Relaxed structures from a DFT study of MoO(HCl)(NH2) adsorbed on Mo/N-terminated β-Mo2N(001)

They can include metastable forms and reference structures, such as a clean host or a free molecule. Learned potentials proposed many of the starting structures, and made any amorphous part.

A slab (ClH3Mo73N37O), relaxed in rev-vdW-DF2 with the first 72 atoms held:
115
Lattice="12.0037 0 0 -3.0009 9.0027 0 0 0 27.5" pbc="T T F"
Mo 1.511 1.5 6
Mo 7.512 1.5 6
Mo -1.49 4.501 6
Mo 4.511 4.501 6
Mo 1.51 7.502 6
Mo 7.512 7.502 6
N 0.01 0 6.094
N 6.012 0 6.094
N 3.011 3.001 6.094
N 9.013 3.001 6.094
N 0.01 6.002 6.094
N 6.012 6.002 6.094
Mo 4.511 1.5 6.189
Mo 10.513 1.5 6.189
Mo 1.511 4.501 6.189
Mo 7.512 4.501 6.189
Mo -1.49 7.502 6.189
Mo 4.511 7.502 6.189
Mo 3.011 0 7.997
Mo 9.013 0 7.997
Mo 0.01 3.001 7.997
Mo 6.012 3.001 7.997
Mo 3.011 6.002 7.997
Mo 9.013 6.002 7.997
N 1.511 1.5 8.091
N 7.512 1.5 8.091
N -1.49 4.501 8.091
N 4.511 4.501 8.091
N 1.51 7.502 8.091
N 7.512 7.502 8.091
Mo 0.01 0 8.185
Mo 6.012 0 8.185
Mo 3.011 3.001 8.185
Mo 9.013 3.001 8.185
Mo 0.01 6.002 8.185
Mo 6.012 6.002 8.185
Mo 4.511 1.5 9.993
Mo 10.513 1.5 9.993
Mo 1.511 4.501 9.993
Mo 7.512 4.501 9.993
Mo -1.49 7.502 9.993
Mo 4.511 7.502 9.993
N 3.011 0 10.088
N 9.013 0 10.088
N 0.01 3.001 10.088
N 6.012 3.001 10.088
N 3.011 6.002 10.088
N 9.013 6.002 10.088
Mo 1.511 1.5 10.182
Mo 7.512 1.5 10.182
Mo -1.49 4.501 10.182
Mo 4.511 4.501 10.182
Mo 1.51 7.502 10.182
Mo 7.512 7.502 10.182
Mo 0.01 0 11.99
Mo 6.012 0 11.99
Mo 3.011 3.001 11.99
Mo 9.013 3.001 11.99
Mo 0.01 6.002 11.99
Mo 6.012 6.002 11.99
N 4.511 1.5 12.084
N 10.513 1.5 12.084
N 1.511 4.501 12.084
N 7.512 4.501 12.084
N -1.49 7.502 12.084
N 4.511 7.502 12.084
Mo 3.011 0 12.178
Mo 9.013 0 12.178
Mo 0.01 3.001 12.178
Mo 6.012 3.001 12.178
Mo 3.011 6.002 12.178
Mo 9.013 6.002 12.178
N 9.012 3.003 14.046
N 6.003 6.018 14.036
N -2.996 8.995 14.024
N 6.003 0.01 14.067
N 3.006 3 14.054
Mo -1.419 4.432 14.068
N 0.014 6.001 14.052
Mo 1.496 1.47 14.15
Mo 7.454 1.563 14.153
Mo 4.519 4.529 14.15
Mo 1.507 7.506 14.165
Mo 7.529 7.495 14.174
Mo 4.499 1.506 14.262
Mo 10.551 1.51 14.266
Mo 1.515 4.491 14.26
Mo 7.465 4.501 14.251
Mo -1.473 7.538 14.262
Mo 4.505 7.481 14.265
Mo 8.893 0.13 15.935
Mo 3.028 -0.001 15.977
Mo 0.018 2.986 15.986
Mo 3.002 3.011 16.046
Mo 5.978 3.02 15.979
Mo 8.998 2.985 16.033
Mo 9.138 5.899 16.041
Mo 0.041 6.019 16.044
Mo 3.009 6.02 15.97
Mo 3.006 9 16.058
Mo 6.009 5.925 16.181
Mo -2.935 8.996 16.155
N 1.553 1.497 16.304
N -1.421 4.436 16.275
N 4.464 4.504 16.317
N 1.517 7.508 16.35
N 7.258 7.779 16.259
N 7.409 1.597 16.379
Mo 8.074 6.839 17.898
O 6.412 5.931 18.117
N 9.056 8.708 18.318
H -2.011 8.716 18.734
H 11.481 0.373 18.841
Cl 9.181 5.591 19.854
H 8.565 5.915 20.968

A slab (ClH3Mo73N37O), relaxed in rev-vdW-DF2 with the first 72 atoms held:
115
Lattice="12.0037 0 0 -3.0009 9.0027 0 0 0 27.5" pbc="T T F"
Mo 1.511 1.5 6
Mo 7.512 1.5 6
Mo -1.49 4.501 6
Mo 4.511 4.501 6
Mo 1.51 7.502 6
Mo 7.512 7.502 6
N 0.01 0 6.094
N 6.012 0 6.094
N 3.011 3.001 6.094
N 9.013 3.001 6.094
N 0.01 6.002 6.094
N 6.012 6.002 6.094
Mo 4.511 1.5 6.189
Mo 10.513 1.5 6.189
Mo 1.511 4.501 6.189
Mo 7.512 4.501 6.189
Mo -1.49 7.502 6.189
Mo 4.511 7.502 6.189
Mo 3.011 0 7.997
Mo 9.013 0 7.997
Mo 0.01 3.001 7.997
Mo 6.012 3.001 7.997
Mo 3.011 6.002 7.997
Mo 9.013 6.002 7.997
N 1.511 1.5 8.091
N 7.512 1.5 8.091
N -1.49 4.501 8.091
N 4.511 4.501 8.091
N 1.51 7.502 8.091
N 7.512 7.502 8.091
Mo 0.01 0 8.185
Mo 6.012 0 8.185
Mo 3.011 3.001 8.185
Mo 9.013 3.001 8.185
Mo 0.01 6.002 8.185
Mo 6.012 6.002 8.185
Mo 4.511 1.5 9.993
Mo 10.513 1.5 9.993
Mo 1.511 4.501 9.993
Mo 7.512 4.501 9.993
Mo -1.49 7.502 9.993
Mo 4.511 7.502 9.993
N 3.011 0 10.088
N 9.013 0 10.088
N 0.01 3.001 10.088
N 6.012 3.001 10.088
N 3.011 6.002 10.088
N 9.013 6.002 10.088
Mo 1.511 1.5 10.182
Mo 7.512 1.5 10.182
Mo -1.49 4.501 10.182
Mo 4.511 4.501 10.182
Mo 1.51 7.502 10.182
Mo 7.512 7.502 10.182
Mo 0.01 0 11.99
Mo 6.012 0 11.99
Mo 3.011 3.001 11.99
Mo 9.013 3.001 11.99
Mo 0.01 6.002 11.99
Mo 6.012 6.002 11.99
N 4.511 1.5 12.084
N 10.513 1.5 12.084
N 1.511 4.501 12.084
N 7.512 4.501 12.084
N -1.49 7.502 12.084
N 4.511 7.502 12.084
Mo 3.011 0 12.178
Mo 9.013 0 12.178
Mo 0.01 3.001 12.178
Mo 6.012 3.001 12.178
Mo 3.011 6.002 12.178
Mo 9.013 6.002 12.178
N 5.999 0.015 14.05
N 3.011 3.001 14.046
N 9.014 2.996 14.051
Mo 4.514 4.533 14.12
Mo 10.496 4.492 14.125
N 0.012 5.998 14.052
N 6.001 6.013 14.056
N -2.983 8.987 14.057
Mo 1.52 1.494 14.158
Mo 4.461 1.456 14.242
Mo 7.541 1.518 14.151
Mo 7.527 4.515 14.237
Mo 1.492 7.509 14.157
Mo 7.5 7.474 14.172
Mo 10.518 1.482 14.253
Mo 1.512 4.501 14.258
Mo -1.452 7.531 14.252
Mo 4.516 7.522 14.253
Mo 0.016 0.022 16.047
Mo 0.016 2.999 15.965
Mo 2.975 2.995 16.038
Mo 5.977 3.001 16.025
Mo 3.012 5.997 15.977
Mo 8.988 5.961 16.014
Mo 0.001 8.999 15.984
Mo 3.016 8.967 16.038
Mo 6.003 8.988 15.978
Mo 0.055 6.026 16.053
Mo 6.16 5.976 16.148
Mo 8.946 3.089 16.177
N -1.434 4.516 16.223
N 4.459 4.54 16.223
N 7.528 1.438 16.276
N 1.516 1.497 16.345
N 1.511 7.524 16.347
N 7.548 7.553 16.325
Mo 7.333 4.351 17.975
O 6.019 3.127 18.064
N 9.163 3.351 18.318
H 10.043 3.812 18.584
H 9.035 2.535 18.928
Cl 8.061 6.266 19.371
H 9.18 5.999 20.067

A slab (ClH3Mo73N37O), relaxed in rev-vdW-DF2 with the first 72 atoms held:
115
Lattice="12.0037 0 0 -3.0009 9.0027 0 0 0 27.5" pbc="T T F"
Mo 1.511 1.5 6
Mo 7.512 1.5 6
Mo -1.49 4.501 6
Mo 4.511 4.501 6
Mo 1.51 7.502 6
Mo 7.512 7.502 6
N 0.01 0 6.094
N 6.012 0 6.094
N 3.011 3.001 6.094
N 9.013 3.001 6.094
N 0.01 6.002 6.094
N 6.012 6.002 6.094
Mo 4.511 1.5 6.189
Mo 10.513 1.5 6.189
Mo 1.511 4.501 6.189
Mo 7.512 4.501 6.189
Mo -1.49 7.502 6.189
Mo 4.511 7.502 6.189
Mo 3.011 0 7.997
Mo 9.013 0 7.997
Mo 0.01 3.001 7.997
Mo 6.012 3.001 7.997
Mo 3.011 6.002 7.997
Mo 9.013 6.002 7.997
N 1.511 1.5 8.091
N 7.512 1.5 8.091
N -1.49 4.501 8.091
N 4.511 4.501 8.091
N 1.51 7.502 8.091
N 7.512 7.502 8.091
Mo 0.01 0 8.185
Mo 6.012 0 8.185
Mo 3.011 3.001 8.185
Mo 9.013 3.001 8.185
Mo 0.01 6.002 8.185
Mo 6.012 6.002 8.185
Mo 4.511 1.5 9.993
Mo 10.513 1.5 9.993
Mo 1.511 4.501 9.993
Mo 7.512 4.501 9.993
Mo -1.49 7.502 9.993
Mo 4.511 7.502 9.993
N 3.011 0 10.088
N 9.013 0 10.088
N 0.01 3.001 10.088
N 6.012 3.001 10.088
N 3.011 6.002 10.088
N 9.013 6.002 10.088
Mo 1.511 1.5 10.182
Mo 7.512 1.5 10.182
Mo -1.49 4.501 10.182
Mo 4.511 4.501 10.182
Mo 1.51 7.502 10.182
Mo 7.512 7.502 10.182
Mo 0.01 0 11.99
Mo 6.012 0 11.99
Mo 3.011 3.001 11.99
Mo 9.013 3.001 11.99
Mo 0.01 6.002 11.99
Mo 6.012 6.002 11.99
N 4.511 1.5 12.084
N 10.513 1.5 12.084
N 1.511 4.501 12.084
N 7.512 4.501 12.084
N -1.49 7.502 12.084
N 4.511 7.502 12.084
Mo 3.011 0 12.178
Mo 9.013 0 12.178
Mo 0.01 3.001 12.178
Mo 6.012 3.001 12.178
Mo 3.011 6.002 12.178
Mo 9.013 6.002 12.178
N 6.01 0.004 14.044
N 3.006 2.999 14.048
N 9.015 3.006 14.048
N 6.014 6.003 14.032
Mo 1.482 1.486 14.135
Mo 7.444 1.574 14.055
N 0.018 5.998 14.068
Mo 7.51 7.518 14.126
N -2.994 8.996 14.056
Mo -1.449 4.463 14.166
Mo 4.521 4.525 14.152
Mo 1.526 7.486 14.161
Mo 4.486 7.456 14.24
Mo 4.532 1.529 14.251
Mo 10.575 1.527 14.251
Mo 1.525 4.498 14.261
Mo 7.482 4.503 14.275
Mo -1.496 7.496 14.27
Mo 9.11 5.926 15.946
Mo 0.044 8.994 15.936
Mo 8.904 0.058 16.029
Mo 0.037 2.983 15.983
Mo 3.044 2.992 16.04
Mo 6.011 2.999 15.979
Mo 9.048 2.986 16.035
Mo 2.993 6.004 15.973
Mo 2.982 9.001 16.034
Mo 0.003 6.005 16.06
Mo 0.095 0.018 16.184
Mo 5.929 5.988 16.169
N 7.72 7.327 16.246
N 1.582 1.523 16.286
N 7.461 1.556 16.261
N 4.477 4.498 16.317
N 1.513 7.494 16.346
N -1.417 4.424 16.37
Mo 6.764 8.13 17.919
O 6.042 6.375 18.079
N -2.276 8.935 18.403
H 1.612 0.457 18.458
H -2.078 7.982 18.725
H 0.069 0.356 19.077
Cl 9.822 0.634 19.715

A slab (ClH3Mo73N37O), relaxed in rev-vdW-DF2 with the first 72 atoms held:
115
Lattice="12.0037 0 0 -3.0009 9.0027 0 0 0 27.5" pbc="T T F"
Mo 1.511 1.5 6
Mo 7.512 1.5 6
Mo -1.49 4.501 6
Mo 4.511 4.501 6
Mo 1.51 7.502 6
Mo 7.512 7.502 6
N 0.01 0 6.094
N 6.012 0 6.094
N 3.011 3.001 6.094
N 9.013 3.001 6.094
N 0.01 6.002 6.094
N 6.012 6.002 6.094
Mo 4.511 1.5 6.189
Mo 10.513 1.5 6.189
Mo 1.511 4.501 6.189
Mo 7.512 4.501 6.189
Mo -1.49 7.502 6.189
Mo 4.511 7.502 6.189
Mo 3.011 0 7.997
Mo 9.013 0 7.997
Mo 0.01 3.001 7.997
Mo 6.012 3.001 7.997
Mo 3.011 6.002 7.997
Mo 9.013 6.002 7.997
N 1.511 1.5 8.091
N 7.512 1.5 8.091
N -1.49 4.501 8.091
N 4.511 4.501 8.091
N 1.51 7.502 8.091
N 7.512 7.502 8.091
Mo 0.01 0 8.185
Mo 6.012 0 8.185
Mo 3.011 3.001 8.185
Mo 9.013 3.001 8.185
Mo 0.01 6.002 8.185
Mo 6.012 6.002 8.185
Mo 4.511 1.5 9.993
Mo 10.513 1.5 9.993
Mo 1.511 4.501 9.993
Mo 7.512 4.501 9.993
Mo -1.49 7.502 9.993
Mo 4.511 7.502 9.993
N 3.011 0 10.088
N 9.013 0 10.088
N 0.01 3.001 10.088
N 6.012 3.001 10.088
N 3.011 6.002 10.088
N 9.013 6.002 10.088
Mo 1.511 1.5 10.182
Mo 7.512 1.5 10.182
Mo -1.49 4.501 10.182
Mo 4.511 4.501 10.182
Mo 1.51 7.502 10.182
Mo 7.512 7.502 10.182
Mo 0.01 0 11.99
Mo 6.012 0 11.99
Mo 3.011 3.001 11.99
Mo 9.013 3.001 11.99
Mo 0.01 6.002 11.99
Mo 6.012 6.002 11.99
N 4.511 1.5 12.084
N 10.513 1.5 12.084
N 1.511 4.501 12.084
N 7.512 4.501 12.084
N -1.49 7.502 12.084
N 4.511 7.502 12.084
Mo 3.011 0 12.178
Mo 9.013 0 12.178
Mo 0.01 3.001 12.178
Mo 6.012 3.001 12.178
Mo 3.011 6.002 12.178
Mo 9.013 6.002 12.178
Mo 4.528 4.476 14.027
N 6.018 5.996 14.042
Mo 7.567 1.441 14.078
Mo 1.505 1.514 14.065
N 3.007 3.015 14.061
N 9.011 2.998 14.054
N 0.002 6.008 14.069
N 3.013 8.996 14.05
N 8.997 8.995 14.052
Mo -1.499 4.508 14.174
Mo 1.483 7.539 14.168
Mo 7.498 7.487 14.186
Mo 4.467 1.501 14.266
Mo 10.506 1.491 14.258
Mo 1.516 4.482 14.268
Mo 7.546 4.556 14.255
Mo -1.496 7.504 14.264
Mo 4.543 7.515 14.269
Mo 2.936 6.028 15.924
Mo 0.008 0.015 16.045
Mo 5.994 0.008 16.037
Mo 8.997 0.027 15.985
Mo 0.007 3.01 15.957
Mo 9.041 3.035 16.046
Mo 9.034 6.001 15.981
Mo -0.032 9.001 15.956
Mo 6.046 2.948 16.055
N 4.44 4.706 16.101
Mo 0.043 6 16.057
Mo 6.122 6.089 16.12
N 1.486 1.527 16.203
Mo 3.088 2.943 16.224
N 7.549 1.491 16.278
N -1.476 4.525 16.352
N 1.458 7.573 16.361
N 7.58 7.565 16.365
Mo 4.915 3.85 17.94
O 5.761 5.788 18.157
N 3.369 2.476 18.302
H 3.616 1.521 18.584
H 6.457 5.83 18.841
H 2.673 2.82 18.972
Cl 5.968 3.336 19.987

A slab (ClH3Mo73N37O), relaxed in rev-vdW-DF2 with the first 72 atoms held:
115
Lattice="12.0037 0 0 -3.0009 9.0027 0 0 0 27.5" pbc="T T F"
Mo 1.511 1.5 6
Mo 7.512 1.5 6
Mo -1.49 4.501 6
Mo 4.511 4.501 6
Mo 1.51 7.502 6
Mo 7.512 7.502 6
N 0.01 0 6.094
N 6.012 0 6.094
N 3.011 3.001 6.094
N 9.013 3.001 6.094
N 0.01 6.002 6.094
N 6.012 6.002 6.094
Mo 4.511 1.5 6.189
Mo 10.513 1.5 6.189
Mo 1.511 4.501 6.189
Mo 7.512 4.501 6.189
Mo -1.49 7.502 6.189
Mo 4.511 7.502 6.189
Mo 3.011 0 7.997
Mo 9.013 0 7.997
Mo 0.01 3.001 7.997
Mo 6.012 3.001 7.997
Mo 3.011 6.002 7.997
Mo 9.013 6.002 7.997
N 1.511 1.5 8.091
N 7.512 1.5 8.091
N -1.49 4.501 8.091
N 4.511 4.501 8.091
N 1.51 7.502 8.091
N 7.512 7.502 8.091
Mo 0.01 0 8.185
Mo 6.012 0 8.185
Mo 3.011 3.001 8.185
Mo 9.013 3.001 8.185
Mo 0.01 6.002 8.185
Mo 6.012 6.002 8.185
Mo 4.511 1.5 9.993
Mo 10.513 1.5 9.993
Mo 1.511 4.501 9.993
Mo 7.512 4.501 9.993
Mo -1.49 7.502 9.993
Mo 4.511 7.502 9.993
N 3.011 0 10.088
N 9.013 0 10.088
N 0.01 3.001 10.088
N 6.012 3.001 10.088
N 3.011 6.002 10.088
N 9.013 6.002 10.088
Mo 1.511 1.5 10.182
Mo 7.512 1.5 10.182
Mo -1.49 4.501 10.182
Mo 4.511 4.501 10.182
Mo 1.51 7.502 10.182
Mo 7.512 7.502 10.182
Mo 0.01 0 11.99
Mo 6.012 0 11.99
Mo 3.011 3.001 11.99
Mo 9.013 3.001 11.99
Mo 0.01 6.002 11.99
Mo 6.012 6.002 11.99
N 4.511 1.5 12.084
N 10.513 1.5 12.084
N 1.511 4.501 12.084
N 7.512 4.501 12.084
N -1.49 7.502 12.084
N 4.511 7.502 12.084
Mo 3.011 0 12.178
Mo 9.013 0 12.178
Mo 0.01 3.001 12.178
Mo 6.012 3.001 12.178
Mo 3.011 6.002 12.178
Mo 9.013 6.002 12.178
N 0.015 6.002 14.05
N 6.008 6.004 14.042
Mo 7.539 7.49 14.005
N 6.012 0.006 14.068
Mo 1.5 1.503 14.066
N 3.023 3.012 14.052
N 9.012 3.004 14.053
Mo -1.433 4.444 14.081
N 9.002 9.001 14.063
Mo 7.487 1.533 14.173
Mo 4.526 4.519 14.182
Mo 1.498 7.511 14.168
Mo 4.511 1.504 14.262
Mo 10.546 1.503 14.276
Mo 1.489 4.481 14.26
Mo 7.453 4.475 14.255
Mo -1.484 7.547 14.269
Mo 4.508 7.486 14.262
Mo 8.991 0.06 15.928
Mo 3.03 0.023 15.953
Mo 0.003 3.012 15.977
Mo 2.992 3.006 16.044
Mo 5.995 2.998 15.985
Mo 8.986 2.985 16.042
Mo -0.007 6.01 16.041
Mo 2.982 6.022 15.963
Mo 5.918 5.895 16.119
Mo 9.057 5.983 16.056
N 7.323 7.558 16.075
Mo 3.024 8.982 16.057
N 1.509 1.507 16.202
Mo -2.93 8.935 16.229
N -1.484 4.469 16.278
N 1.491 7.508 16.346
N 7.452 1.543 16.363
N 4.421 4.457 16.367
Mo 8.148 7.135 17.941
O 6.222 6.261 18.156
N -2.487 8.682 18.312
H -1.537 8.437 18.612
H 6.198 5.562 18.837
H 0.158 0.381 18.97
Cl 8.672 6.087 19.989
